Relaxed surfaces of Te2S11W12Se11 (P31m)

Miller indices refer to the conventional cell with roughly a = 5.6 Å, c = 26.3 Å. A slab's termination, or an adsorbate's site, needn't be the most stable one. Unless it was free, the lattice is the bulk crystal's, which may come from another functional.

A (0001) slab (11 S, 11 Se, 2 Te and 12 W atoms), relaxed in r2SCAN+D4 with the first 18 atoms held:
36
Lattice="5.6425 0 0 -2.8213 4.8866 0 0 0 37.7322" pbc="T T F"
S 0 0 13.736
S 2.821 1.629 13.7
S 0 3.258 13.7
W 1.9 0 15.228
W -0.95 1.645 15.228
W 1.872 3.242 15.228
Se 2.821 1.629 16.92
Se 0 3.258 16.92
Te 0 0 17.149
Se 1.885 0 20.422
Se -0.942 1.632 20.422
Se 1.879 3.254 20.422
W 0 0 22.111
W 2.821 1.629 22.112
W 0 3.258 22.112
S 1.885 0 23.632
S -0.943 1.633 23.632
S 1.879 3.254 23.632
Se 1.881 0 7.368
Se -0.94 1.629 7.368
Se 1.881 3.258 7.368
W 0 0 9.057
W 2.821 1.629 9.058
W 0 3.258 9.058
S 1.88 0 10.578
S -0.94 1.629 10.578
S 1.881 3.258 10.578
Te 0 0 26.744
S 2.821 1.629 27.132
S 0 3.258 27.132
W 1.927 0 28.653
W -0.964 1.669 28.653
W 1.858 3.218 28.653
Se 0 0 30.28
Se 2.821 1.629 30.365
Se 0 3.258 30.365

A (10-10) slab (33 S, 33 Se, 6 Te and 36 W atoms), relaxed in r2SCAN+D4:
108
Lattice="5.6425 0 0 0 26.2664 0 0 0 27.8492" pbc="T T F"
Se 0.957 5.024 5.846
Se 5.55 17.583 7.097
Se 1.962 8.343 7.201
Se 1.785 21.46 7.2
S 5.515 1.861 7.26
S 1.792 24.692 7.417
S 1.974 11.6 7.468
S 5.551 14.377 7.462
W 1.26 3.64 7.615
W 0.362 10.073 7.808
W 1.545 15.875 7.795
W 0.17 23.194 7.788
Te 2.73 1.497 8.734
Te 2.758 18.061 8.813
Se 2.975 4.903 8.908
W 4.531 16.059 8.932
Se 4.77 8.188 8.977
W 3.008 9.949 8.972
Se 4.602 21.317 8.979
W 2.835 23.077 8.954
W 4.852 3.164 9.102
S 4.748 11.542 9.202
S 2.798 14.467 9.215
S 4.575 24.684 9.177
Se 5.538 17.797 10.536
Se 0.057 4.984 10.617
Se 1.993 8.24 10.596
Se 1.822 21.377 10.592
S 0.023 1.684 10.707
W 1.864 3.242 10.67
W 0.047 9.883 10.683
S 1.985 11.354 10.712
S 5.551 14.69 10.714
W 1.838 16.158 10.654
W 5.524 23.026 10.669
S 1.819 24.495 10.694
W 4.704 3.265 12.235
Se 2.717 17.924 12.235
S 2.845 1.737 12.261
Se 2.844 4.96 12.262
Se 4.809 8.145 12.285
W 2.933 9.841 12.327
S 4.797 11.372 12.348
S 2.734 14.697 12.347
W 4.59 16.228 12.293
Se 4.641 21.288 12.271
W 2.763 22.981 12.318
S 4.63 24.504 12.339
Te 0.023 1.366 13.925
W 1.97 3.253 13.925
Se 0.033 4.877 13.925
Se 1.986 8.13 13.925
W 0.113 9.829 13.925
S 1.977 11.367 13.925
S 5.561 14.749 13.925
W 1.804 16.257 13.925
Te 5.539 18.165 13.925
Se 1.828 21.27 13.925
W 5.589 22.963 13.925
S 1.817 24.499 13.925
W 2.933 9.841 15.522
S 4.797 11.372 15.501
S 2.734 14.697 15.502
W 2.763 22.981 15.531
S 4.63 24.504 15.51
S 2.845 1.737 15.588
W 4.704 3.265 15.614
Se 2.844 4.96 15.587
Se 4.809 8.145 15.565
W 4.59 16.228 15.556
Se 2.717 17.924 15.614
Se 4.641 21.288 15.578
S 0.023 1.684 17.142
S 1.985 11.354 17.137
S 5.551 14.69 17.135
W 1.864 3.242 17.179
Se 0.057 4.984 17.232
W 0.047 9.883 17.166
W 1.838 16.158 17.195
W 5.524 23.026 17.18
S 1.819 24.495 17.155
Se 1.993 8.24 17.253
Se 5.538 17.797 17.313
Se 1.822 21.377 17.257
S 4.748 11.542 18.647
S 2.798 14.467 18.634
W 4.852 3.164 18.747
S 4.575 24.684 18.672
Se 2.975 4.903 18.941
Se 4.77 8.188 18.872
W 3.008 9.949 18.878
W 4.531 16.059 18.917
Se 4.602 21.317 18.87
W 2.835 23.077 18.895
Te 2.758 18.061 19.036
Te 2.73 1.497 19.115
W 0.362 10.073 20.042
W 1.545 15.875 20.055
W 0.17 23.194 20.061
W 1.26 3.64 20.234
S 1.974 11.6 20.382
S 5.551 14.377 20.388
S 1.792 24.692 20.433
S 5.515 1.861 20.59
Se 1.962 8.343 20.648
Se 1.785 21.46 20.649
Se 5.55 17.583 20.752
Se 0.957 5.024 22.003

A (0001) slab (11 S, 11 Se, 2 Te and 12 W atoms), relaxed in r2SCAN+D4 with the first 18 atoms held:
36
Lattice="5.6425 0 0 -2.8213 4.8866 0 0 0 37.8859" pbc="T T F"
Se 1.885 0 14.092
Se -0.942 1.632 14.092
Se 1.879 3.254 14.092
W 0 0 15.781
W 2.821 1.629 15.782
W 0 3.258 15.782
S 1.885 0 17.302
S -0.943 1.633 17.302
S 1.879 3.254 17.302
Te 0 0 20.412
S 2.821 1.629 20.801
S 0 3.258 20.801
W 1.926 0 22.321
W -0.963 1.668 22.321
W 1.858 3.219 22.321
Se 0 0 23.95
Se 2.821 1.629 24.032
Se 0 3.258 24.032
S 0 0 7.406
S 2.821 1.629 7.37
S 0 3.258 7.37
W 1.9 0 8.898
W -0.95 1.645 8.898
W 1.872 3.242 8.898
Se 2.821 1.629 10.59
Se 0 3.258 10.59
Te 0 0 10.819
Se 1.88 0 27.306
Se -0.94 1.628 27.306
Se 1.881 3.259 27.306
W 0 0 28.997
W 2.821 1.629 28.996
W 0 3.258 28.996
S 1.881 0 30.516
S -0.94 1.629 30.516
S 1.881 3.258 30.516

A (2-1-16) slab (55 S, 55 Se, 10 Te and 60 W atoms), relaxed in r2SCAN+D4 with the first 66 atoms held:
180
Lattice="9.7732 0 0 0 31.2485 0 0 0 26.6407" pbc="T T F"
Se 3.258 11.92 11.989
Se 6.515 11.92 11.989
Te 0 12.112 12.113
Se 4.887 27.735 12.112
Se 1.629 27.804 12.156
Se 8.144 27.804 12.156
W 1.629 17.812 12.43
W 4.887 17.812 12.43
W 8.144 17.812 12.43
W 0 2.257 12.474
W 3.258 2.256 12.474
W 6.515 2.256 12.474
S 1.629 4.043 12.507
S 4.887 4.043 12.507
S 8.144 4.043 12.507
S 0 19.597 12.467
S 3.254 19.601 12.461
S 6.519 19.601 12.461
S 1.629 7.685 12.616
S 4.887 7.715 12.636
S 8.144 7.685 12.616
W 3.242 9.484 12.645
W 6.532 9.484 12.645
Te 0 23.232 12.567
W 0 9.468 12.669
S 3.258 23.559 12.777
S 6.515 23.559 12.777
W 4.887 25.322 12.848
W 1.668 25.359 12.791
W 8.105 25.359 12.791
Se 1.632 15.374 13.094
Se 4.887 15.371 13.099
Se 8.141 15.374 13.094
Se 0 31.066 13.139
Se 3.259 31.065 13.14
Se 6.515 31.065 13.14
Se 1.629 10.392 14.36
Se 8.144 10.392 14.36
Te 4.887 10.584 14.484
Se 0 26.206 14.483
Se 3.258 26.276 14.528
Se 6.515 26.276 14.528
W 1.629 0.728 14.845
W 4.887 0.728 14.846
W 8.144 0.728 14.845
W 0 16.284 14.801
W 3.258 16.284 14.801
W 6.515 16.284 14.801
S 1.633 18.072 14.833
S 4.887 18.069 14.838
S 8.141 18.072 14.833
S 0 2.515 14.878
S 3.258 2.515 14.878
S 6.515 2.515 14.878
Te 4.887 21.704 14.938
S 0 6.187 15.007
S 3.258 6.157 14.987
S 6.515 6.157 14.987
W 4.887 7.94 15.04
W 1.645 7.955 15.017
W 8.128 7.955 15.017
S 1.629 22.031 15.149
S 8.144 22.031 15.149
W 0 23.794 15.22
W 3.219 23.83 15.163
W 6.555 23.83 15.163
Te 0 28.389 5.944
Te 0 13.9 5.971
S 0 22.052 6.444
S 4.887 6.545 6.523
Te 4.887 14.308 7.219
S 3.138 22.173 7.2
S 6.635 22.173 7.2
S 1.752 6.697 7.321
S 8.021 6.697 7.321
S 1.666 10.808 7.808
S 8.107 10.808 7.808
S 2.82 26.222 7.845
S 6.953 26.222 7.845
S 4.887 10.405 7.896
W 0 5.56 8.032
W 0 12.522 8.014
W 1.244 20.883 8.004
W 8.529 20.883 8.004
W 4.887 21.063 7.962
W 3.64 5.361 8.073
W 6.133 5.361 8.073
Se 0 3.118 8.235
Se 4.887 18.628 8.197
W 1.31 27.95 8.207
W 8.463 27.95 8.207
Se 3.262 2.978 8.292
Se 6.511 2.978 8.292
W 3.515 12.288 8.256
W 6.258 12.288 8.256
Se 1.622 18.503 8.254
Se 8.151 18.503 8.254
W 4.887 27.358 8.633
Se 3.24 29.179 9.24
Se 6.533 29.179 9.24
Se 1.763 13.509 9.579
Se 8.01 13.509 9.579
Se 0 29.378 9.774
W 1.613 3.838 10.111
W 8.16 3.838 10.111
W 0 19.31 10.114
W 3.276 19.375 10.064
W 6.497 19.375 10.064
Te 4.887 24.831 10.076
W 4.887 3.757 10.158
S 4.887 21.205 10.244
S 3.29 5.616 10.328
S 6.483 5.616 10.328
S 0 5.664 10.308
S 0 9.25 10.261
S 3.238 9.187 10.267
S 6.535 9.187 10.267
W 1.642 11.015 10.279
W 4.887 10.961 10.253
W 8.131 11.015 10.279
S 1.612 21.167 10.254
S 8.162 21.167 10.254
S 1.533 25.019 10.4
S 8.24 25.019 10.4
W 3.021 26.821 10.397
W 6.752 26.821 10.397
W 0 26.89 10.473
Se 1.621 1.387 10.726
Se 8.152 1.387 10.726
Se 0 16.872 10.724
Se 3.268 16.928 10.689
Se 6.505 16.928 10.689
Se 4.887 1.32 10.765
Se 0 13.772 15.503
Se 4.887 29.468 15.529
Se 3.246 13.834 15.606
Se 6.527 13.834 15.606
Se 1.638 29.523 15.647
Se 8.135 29.523 15.647
Se 3.277 8.755 16.82
Se 6.496 8.755 16.82
Se 4.887 24.739 16.83
Te 0 9.025 16.902
Se 1.625 24.7 16.957
Se 8.148 24.7 16.957
W 1.509 14.96 17.057
W 8.265 14.96 17.057
W 3.383 30.646 17.095
W 6.391 30.646 17.095
S 1.639 4.599 17.201
S 8.134 4.599 17.201
W 4.887 14.9 17.179
S 3.246 16.631 17.224
S 6.527 16.631 17.224
S 0 16.756 17.209
W 0 30.591 17.219
S 1.645 1.066 17.271
S 8.128 1.066 17.271
S 4.887 1.204 17.263
W 3.161 6.289 17.336
W 6.612 6.289 17.336
W 0 6.384 17.417
S 3.294 20.527 17.518
S 6.479 20.527 17.518
W 1.777 22.229 17.492
W 7.996 22.229 17.492
W 4.887 22.376 17.617
Te 0 20.179 17.982
S 4.887 5.38 18.563
Se 1.67 7.15 19.147
Se 8.103 7.15 19.147
Se 1.229 13.758 19.106
Se 4.887 13.775 19.142
Se 8.544 13.758 19.106
Se 3.662 29.419 19.136
Se 6.111 29.419 19.136
Se 0 29.453 19.176
Se 0 22.349 19.345
Se 3.287 23.144 19.329
Se 6.486 23.144 19.329

A (11-26) slab (55 S, 55 Se, 10 Te and 60 W atoms), relaxed in r2SCAN+D4 with the first 72 atoms held:
180
Lattice="9.7732 0 0 0 31.2485 0 0 0 26.5049" pbc="T T F"
S 1.629 28.144 11.81
S 8.144 28.144 11.81
S 0 12.3 11.951
S 3.258 12.27 11.971
S 6.515 12.27 11.971
Te 4.887 27.817 12.02
W 1.629 6.841 12.113
W 4.887 6.842 12.113
W 8.144 6.841 12.113
Se 0 4.911 12.237
Se 3.259 4.912 12.238
Se 6.515 4.912 12.238
W 0 22.397 12.157
W 3.258 22.397 12.157
W 6.515 22.397 12.157
Se 1.632 20.466 12.281
Se 4.887 20.469 12.285
Se 8.141 20.466 12.281
Se 3.258 1.14 12.431
Se 6.515 1.14 12.431
Se 0 1.071 12.475
Te 4.887 16.697 12.474
W 1.668 30.429 12.548
W 8.105 30.429 12.548
Se 1.629 16.505 12.598
Se 8.144 16.505 12.598
W 4.887 30.465 12.605
W 0 14.583 12.74
W 3.242 14.568 12.717
W 6.532 14.568 12.717
S 1.629 9.137 12.871
S 4.887 9.137 12.871
S 8.144 9.137 12.871
S 0 24.696 12.918
S 3.254 24.693 12.913
S 6.519 24.693 12.913
S 3.258 29.672 14.181
S 6.515 29.672 14.181
S 1.629 13.798 14.342
S 4.887 13.829 14.323
S 8.144 13.798 14.342
Te 0 29.346 14.392
W 0 8.37 14.484
W 3.258 8.369 14.485
W 6.515 8.369 14.485
W 1.629 23.926 14.529
W 4.887 23.925 14.529
W 8.144 23.926 14.529
Se 1.628 6.44 14.61
Se 4.887 6.439 14.609
Se 8.145 6.44 14.61
Se 0 21.998 14.657
Se 3.254 21.995 14.652
Se 6.519 21.995 14.652
Se 4.887 2.599 14.847
Se 1.629 2.669 14.802
Se 8.144 2.669 14.802
Te 0 18.226 14.846
W 3.219 0.708 14.92
W 6.555 0.708 14.92
W 0 0.745 14.977
Se 3.258 18.033 14.97
Se 6.515 18.033 14.97
W 1.645 16.096 15.088
W 4.887 16.111 15.112
W 8.128 16.096 15.088
S 0 10.666 15.242
S 3.258 10.666 15.242
S 6.515 10.666 15.242
S 1.633 26.221 15.284
S 4.887 26.225 15.29
S 8.141 26.221 15.284
Se 4.887 19.058 5.525
Se 3.323 3.384 5.629
Se 6.45 3.384 5.629
Te 4.887 10.877 6.066
Se 0 3.428 6.273
Se 1.781 18.244 6.595
Se 7.992 18.244 6.595
Te 0 25.321 7.149
W 2.038 4.145 7.466
W 7.735 4.145 7.466
W 4.887 4.195 7.489
W 0 19.453 7.518
W 3.642 19.744 7.524
W 6.131 19.744 7.524
Se 3.235 28.727 7.543
Se 6.538 28.727 7.543
Se 2.08 13.595 7.551
Se 7.693 13.595 7.551
Se 0 29.318 7.627
S 1.645 6.291 8.14
S 8.128 6.291 8.14
S 0 21.694 8.126
S 4.887 6.367 8.168
W 3.587 11.775 8.2
W 6.186 11.775 8.2
S 3.261 21.889 8.217
S 6.512 21.889 8.217
W 1.311 27.31 8.305
W 8.462 27.31 8.305
W 0 12.39 8.598
W 4.887 27.458 8.982
S 1.671 10.812 9.315
S 8.102 10.812 9.315
Se 1.655 3.375 9.723
Se 8.118 3.375 9.723
W 0 5.371 9.73
S 2.846 26.294 9.722
S 6.927 26.294 9.722
Se 4.887 3.376 9.753
W 3.269 5.415 9.769
W 6.504 5.415 9.769
S 4.887 10.668 9.834
Se 0 18.897 9.848
Se 3.294 18.943 9.801
Se 6.479 18.943 9.801
W 1.617 20.904 9.78
W 8.156 20.904 9.78
W 4.887 20.992 9.839
Te 0 15.043 9.933
Se 1.616 30.915 10.018
Se 8.157 30.915 10.018
Se 4.887 30.678 10.059
Se 3.332 15.021 10.178
Se 6.441 15.021 10.178
W 3.045 28.876 10.177
W 6.728 28.876 10.177
W 0 28.975 10.181
W 1.837 13.074 10.316
W 7.936 13.074 10.316
W 4.887 13.021 10.392
S 0 7.641 10.524
S 3.253 7.682 10.548
S 6.521 7.682 10.548
S 1.614 23.183 10.559
S 8.159 23.183 10.559
S 4.887 23.259 10.605
S 1.622 31.166 16.542
S 8.151 31.166 16.542
S 0 15.261 16.629
S 3.261 15.265 16.693
S 6.512 15.265 16.693
W 1.517 9.813 16.796
W 8.256 9.813 16.796
W 4.887 9.908 16.769
W 0 25.355 16.816
W 3.134 25.418 16.844
W 6.639 25.418 16.844
Te 4.887 30.885 16.809
Se 0 7.878 17.127
Se 3.269 8.005 17.073
Se 6.504 8.005 17.073
Se 1.63 23.47 17.141
Se 8.143 23.47 17.141
Se 4.887 23.606 17.114
W 1.778 2.159 17.293
W 7.995 2.159 17.293
W 4.887 2.353 17.292
Se 3.28 4.225 17.268
Se 6.493 4.225 17.268
W 3.114 17.532 17.432
W 6.659 17.532 17.432
W 0 17.494 17.471
Se 1.603 19.495 17.483
Se 8.17 19.495 17.483
Se 0 3.904 17.95
Te 4.887 19.486 18.156
S 1.591 11.067 18.499
S 8.182 11.067 18.499
S 4.887 11.19 18.452
S 0 26.61 18.525
S 3.233 26.69 18.537
S 6.54 26.69 18.537
S 3.268 1.506 18.899
S 6.505 1.506 18.899
S 1.596 16.701 19.032
S 8.177 16.701 19.032
S 4.887 17.249 19.122
Te 0 1.763 19.341
